Relaxed point defects in CdZnTe2 (I-42d)

Each is one defect in a periodic cell, named by the atoms that it adds and removes. Nearby atoms may have rearranged, and its site needn't be the most stable one. Unless it was free, the lattice is the bulk crystal's, which may come from another functional.

One Te vacancy (Cd12Te23Zn12, charge +2), relaxed in r2SCAN+rVV10:
47
Lattice="3.1608 -9.4823 -6.2377 3.1608 9.4823 -6.2377 9.4823 -3.1608 6.2377" pbc="T T T"
Cd 6.337 -3.204 -9.415
Zn 9.816 -0.396 -8.958
Cd 5.962 3.495 -8.991
Te 4.69 -4.88 -7.822
Te 7.847 -1.482 -7.761
Te 4.735 1.362 -7.798
Zn 6.667 -5.933 -6.599
Cd 9.491 -3.199 -6.198
Cd 3.185 -3.086 -6.248
Zn 6.35 0.028 -6.196
Zn 12.622 -0.01 -6.204
Cd 9.475 3.151 -6.182
Zn 6.304 6.292 -6.204
Te 11.199 -1.568 -4.679
Te 4.896 -1.546 -4.682
Te 7.769 1.573 -4.658
Te 4.905 4.695 -4.692
Te 7.741 -4.759 -4.605
Te 14.026 -4.776 -4.637
Cd 3.141 0.033 -3.166
Cd 9.554 -6.358 -3.145
Zn 6.299 -3.101 -3.139
Zn 12.591 -3.146 -3.144
Cd 9.493 0.003 -3.087
Zn 6.356 3.155 -3.126
Te 11.034 -10.853 -1.589
Te 11.05 -4.582 -1.578
Te 1.637 -1.757 -1.599
Te 7.892 -1.736 -1.571
Te 4.77 1.699 -1.586
Te 11.093 1.745 -1.573
Te 7.906 4.595 -1.565
Te 7.928 -8.009 -1.533
Te 4.795 -4.555 -1.528
Cd 12.266 5.98 -0.382
Zn 9.457 -3.175 -0.033
Cd 6.38 0.016 0.005
Cd 12.628 -0.021 -0.014
Zn 9.485 3.144 -0.034
Te 10.907 -7.857 1.494
Te 10.896 -1.604 1.514
Te 4.572 -1.545 1.512
Te 8.098 1.569 1.542
Te 8.052 -4.721 1.556
Zn 9.472 -6.309 3.082
Cd 6.298 -3.154 3.081
Zn 9.512 -0.044 3.062

One Te vacancy (Cd12Te23Zn12), relaxed in r2SCAN+rVV10:
47
Lattice="3.1608 -9.4823 -6.2377 3.1608 9.4823 -6.2377 9.4823 -3.1608 6.2377" pbc="T T T"
Cd 6.249 -3.141 -9.458
Zn 9.722 -0.365 -9.069
Te 4.781 1.467 -7.877
Te 4.656 -4.85 -7.832
Te 7.814 -1.473 -7.753
Zn 6.571 -5.98 -6.558
Cd 9.497 -3.158 -6.186
Zn 6.226 0.058 -6.223
Cd 3.486 -8.901 -5.653
Te 14.125 -4.62 -4.76
Te 4.843 -1.567 -4.661
Te 11.24 -1.571 -4.661
Te 7.746 1.572 -4.686
Te 4.883 4.732 -4.69
Te 7.719 -4.747 -4.622
Cd 3.442 -6.897 -3.709
Cd 9.504 -6.37 -3.127
Zn 6.19 -3.189 -3.072
Zn 12.664 -3.205 -3.092
Cd 3.035 -0.066 -3.096
Cd 9.472 -0.019 -3.112
Zn 6.329 3.159 -3.14
Te 4.553 -4.77 -1.775
Te 11.024 -4.597 -1.556
Te 7.835 -1.754 -1.57
Te 4.722 1.698 -1.598
Te 11.052 1.74 -1.56
Te 7.883 4.608 -1.57
Te 11.105 -10.926 -1.476
Te 7.868 -8.038 -1.536
Te 1.444 -1.553 -1.341
Zn 3.082 -3.231 -0.148
Zn 9.532 -9.419 0.034
Cd 6.212 -6.235 -0.044
Zn 9.432 -3.168 -0.005
Cd 6.344 0.03 0.032
Cd 12.66 -0.022 -0.045
Zn 9.53 3.231 -0.015
Cd 12.549 -6.324 0.075
Te 4.555 -1.627 1.48
Te 10.89 -1.583 1.526
Te 8.099 1.607 1.54
Te 8.037 -4.772 1.556
Te 10.964 -7.952 1.703
Cd 6.367 -3.13 3.141
Zn 9.424 -0.067 3.108
Zn 9.521 -6.256 3.208

One Te vacancy (Cd12Te23Zn12, charge +1, atomic moments summing to 0.4 μB), relaxed in r2SCAN+rVV10:
47
Lattice="3.1608 -9.4823 -6.2377 3.1608 9.4823 -6.2377 9.4823 -3.1608 6.2377" pbc="T T T"
Cd 6.303 0.357 -12.127
Cd 6.287 2.833 -9.703
Cd 6.319 -3.188 -9.421
Zn 9.79 -0.417 -9.035
Te 4.684 -4.87 -7.817
Te 7.849 -1.485 -7.751
Te 4.753 1.381 -7.821
Zn 6.656 -5.944 -6.593
Zn 6.251 6.264 -6.359
Cd 3.187 3.148 -6.261
Cd 9.519 -3.173 -6.177
Zn 6.308 0.026 -6.191
Te 14.076 -4.714 -4.669
Te 4.867 -1.558 -4.651
Te 11.254 -1.567 -4.666
Te 7.778 1.569 -4.669
Te 4.916 4.716 -4.693
Te 7.741 -4.744 -4.613
Cd 9.527 -6.377 -3.145
Zn 6.22 -3.177 -3.087
Zn 12.611 -3.21 -3.089
Cd 3.066 -0.042 -3.096
Cd 9.494 -0.029 -3.098
Zn 6.36 3.152 -3.137
Te 4.582 -4.726 -1.744
Te 7.852 -8.006 -1.56
Te 11.008 -4.599 -1.551
Te 7.854 -1.756 -1.572
Te 4.757 1.695 -1.602
Te 11.082 1.728 -1.563
Te 7.906 4.603 -1.564
Te 11.052 -10.839 -1.53
Te 1.466 -1.561 -1.369
Zn 9.461 -9.391 0.02
Cd 12.619 -6.279 0.03
Cd 6.214 -6.236 -0.025
Zn 9.425 -3.167 -0.001
Cd 6.371 0.025 0.019
Zn 9.526 3.19 -0.042
Te 4.581 -1.625 1.47
Te 10.909 -1.599 1.518
Te 8.116 1.595 1.535
Te 10.905 -7.859 1.605
Te 8.033 -4.76 1.559
Cd 6.353 -3.144 3.127
Zn 9.493 -0.048 3.075
Zn 9.498 -6.231 3.213

One Te vacancy (Cd24Te47Zn24, charge -2), relaxed in r2SCAN+rVV10:
95
Lattice="-9.4823 -9.4823 -6.2377 9.4823 -9.4823 -6.2377 6.3215 -6.3215 12.4755" pbc="T T T"
Cd 0.165 -18.426 -11.856
Cd 0.193 -16.457 -9.925
Te 1.459 -14.329 -8.055
Te 1.657 -20.189 -7.962
Te -4.796 -14.011 -7.787
Zn 0.018 -12.814 -6.405
Cd 3.045 -21.989 -6.329
Cd 3.132 -15.811 -6.333
Zn 6.332 -12.622 -6.188
Zn -6.363 -12.531 -6.249
Cd 3.155 -9.494 -6.218
Te 1.383 -11.156 -4.767
Te 4.894 -20.56 -4.673
Te 1.397 -17.386 -4.716
Te 4.87 -14.264 -4.703
Te -1.465 -14.209 -4.7
Te -4.969 -10.951 -4.672
Te 7.751 -11.029 -4.677
Te -1.452 -7.896 -4.697
Te 4.878 -7.898 -4.667
Zn -6.092 -8.472 -4.151
Zn -0.023 -15.808 -3.159
Cd 3.145 -12.661 -3.152
Cd -3.23 -12.589 -3.156
Zn -0.016 -9.516 -3.185
Cd 3.141 -18.948 -3.144
Zn 6.299 -15.829 -3.11
Cd 9.499 -12.532 -3.05
Zn 6.335 -9.503 -3.084
Cd 3.156 -6.306 -3.12
Cd -3.137 -6.273 -3.05
Te -4.8 -8.071 -1.672
Te -1.61 -17.203 -1.56
Te 1.558 -14.388 -1.573
Te 7.908 -14.377 -1.59
Te -1.596 -10.903 -1.575
Te 4.69 -10.915 -1.562
Te 1.542 -8.065 -1.589
Te 7.894 -8.03 -1.576
Te 4.738 -23.61 -1.503
Te 4.745 -17.27 -1.52
Te -1.532 -4.559 -1.493
Zn 9.483 -9.541 -0.099
Cd 6.298 -6.306 -0.05
Zn 3.177 -22.109 -0.011
Cd 6.303 -19.072 0.047
Zn 3.135 -15.816 -0.001
Zn 9.475 -15.802 0.006
Zn -3.177 -15.745 0.01
Cd -0.02 -12.642 -0.001
Cd 6.325 -12.642 -0.039
Zn -3.227 -9.456 -0.047
Zn 3.113 -9.476 0
Cd 0.004 -6.352 0.078
Te 4.594 -14.227 1.538
Te 10.91 -14.201 1.538
Te 8.048 -11.063 1.541
Te 4.559 -7.881 1.535
Te 4.597 -20.641 1.634
Te 1.693 -17.372 1.576
Te 8.055 -17.407 1.555
Te -1.744 -14.202 1.592
Te 1.695 -11.049 1.583
Te -1.747 -7.978 1.609
Te 1.719 -4.685 1.567
Zn 3.146 -19 3.069
Zn 9.441 -19.049 3.145
Cd 6.333 -15.802 3.111
Zn 3.184 -12.631 3.094
Zn 9.47 -12.642 3.112
Cd 6.316 -9.459 3.088
Zn 3.145 -6.285 3.098
Cd -0.041 -15.817 3.198
Cd 12.614 -15.799 3.15
Zn -3.188 -12.648 3.22
Cd -0.096 -9.625 3.282
Te 4.761 -17.587 4.617
Te 1.637 -14.067 4.644
Te 11.025 -17.581 4.684
Te 7.886 -14.048 4.708
Te 4.748 -11.185 4.674
Te 11.038 -11.205 4.677
Te 1.556 -7.746 4.65
Te 4.696 -4.85 4.688
Te -1.521 -11.453 4.918
Cd 3.172 -15.871 6.176
Cd 9.447 -9.474 6.242
Cd 3.189 -9.415 6.234
Zn 6.313 -12.591 6.282
Zn 0.143 -13.042 6.656
Te 1.497 -11.012 7.795
Te 4.916 -7.857 7.828
Te 7.71 -10.977 7.881
Zn 6.353 -9.324 9.511
Te 7.773 -7.794 11.167

One Te vacancy (Cd24Te47Zn24, charge -1, atomic moments summing to 0.5 μB), relaxed in r2SCAN+rVV10:
95
Lattice="-9.4823 -9.4823 -6.2377 9.4823 -9.4823 -6.2377 6.3215 -6.3215 12.4755" pbc="T T T"
Cd 0.194 -18.668 -12.038
Cd 0.83 -16.388 -10.457
Te 1.44 -14.267 -8.067
Te -1.355 -17.428 -8.046
Te 1.517 -20.439 -7.779
Te -4.731 -14.086 -7.806
Cd -3.047 -15.911 -6.402
Zn 0.038 -12.781 -6.39
Cd 3.021 -15.725 -6.297
Zn 6.292 -12.643 -6.235
Cd 3.165 -9.471 -6.216
Te 1.402 -11.133 -4.761
Te 4.897 -20.545 -4.682
Te 1.411 -17.401 -4.685
Te -1.416 -14.273 -4.738
Te 4.848 -14.251 -4.717
Te -4.88 -11.09 -4.737
Te 7.732 -11.065 -4.712
Te -1.422 -7.918 -4.696
Te 4.935 -7.913 -4.685
Cd -3.122 -12.692 -3.163
Cd 9.432 -12.671 -3.184
Zn 0.01 -9.537 -3.177
Cd -3.154 -6.294 -3.174
Cd 3.155 -18.962 -3.104
Zn -0.007 -15.815 -3.121
Zn 6.277 -15.796 -3.129
Cd 3.159 -12.63 -3.14
Zn 6.412 -9.463 -3.073
Cd 3.183 -6.349 -3.14
Zn -6.063 -9.83 -2.842
Te -1.587 -17.245 -1.556
Te 1.568 -14.367 -1.566
Te 7.867 -14.377 -1.553
Te -1.592 -10.918 -1.583
Te 4.754 -10.904 -1.574
Te 1.574 -8.1 -1.595
Te -4.761 -8.012 -1.561
Te -1.593 -4.586 -1.559
Te 4.798 -23.598 -1.51
Te 4.72 -17.214 -1.539
Zn 9.379 -9.396 -0.051
Zn 3.106 -3.184 -0.067
Zn 3.234 -22.105 0.008
Cd 0.005 -18.966 0.026
Cd 6.252 -18.997 0.036
Zn -3.137 -15.793 0.013
Zn 3.123 -15.804 0.019
Zn 9.468 -15.807 0.001
Cd 6.269 -12.653 0.029
Cd 12.643 -12.669 0.021
Cd -0.011 -12.643 0.009
Zn -3.159 -9.478 -0.009
Zn 3.161 -9.51 -0.011
Cd 0 -6.346 -0.037
Te 8.047 -11.053 1.533
Te 4.628 -7.898 1.487
Te 1.74 -4.769 1.541
Te 4.731 -20.714 1.637
Te 1.744 -17.403 1.606
Te 8.05 -17.395 1.557
Te -1.715 -14.23 1.586
Te 4.52 -14.22 1.618
Te 10.9 -14.236 1.578
Te 1.727 -11.066 1.574
Te -1.749 -7.892 1.554
Zn 3.234 -19.068 3.066
Cd 6.322 -15.806 3.115
Zn -3.176 -12.654 3.147
Zn 9.482 -12.616 3.123
Cd -0.005 -9.472 3.127
Cd 6.301 -9.492 3.108
Zn 3.203 -6.337 3.081
Zn 9.438 -19.002 3.178
Cd 0 -15.831 3.201
Cd 12.662 -15.797 3.166
Zn 3.054 -12.676 3.22
Te 4.735 -17.562 4.657
Te 11.037 -17.541 4.68
Te 7.894 -14.047 4.686
Te -1.6 -11.188 4.671
Te 4.717 -11.22 4.686
Te 11.068 -11.219 4.697
Te 1.599 -7.725 4.665
Te 4.755 -4.897 4.668
Te 1.405 -14.003 4.844
Cd 3.155 -15.762 6.159
Zn 6.325 -12.61 6.259
Cd 3.165 -9.463 6.258
Zn -0.315 -12.632 6.547
Te 1.415 -11.025 7.8
Te 4.91 -7.879 7.808
Te 7.737 -11.033 7.852
Zn 6.333 -9.415 9.431
Te 7.814 -7.939 11.06
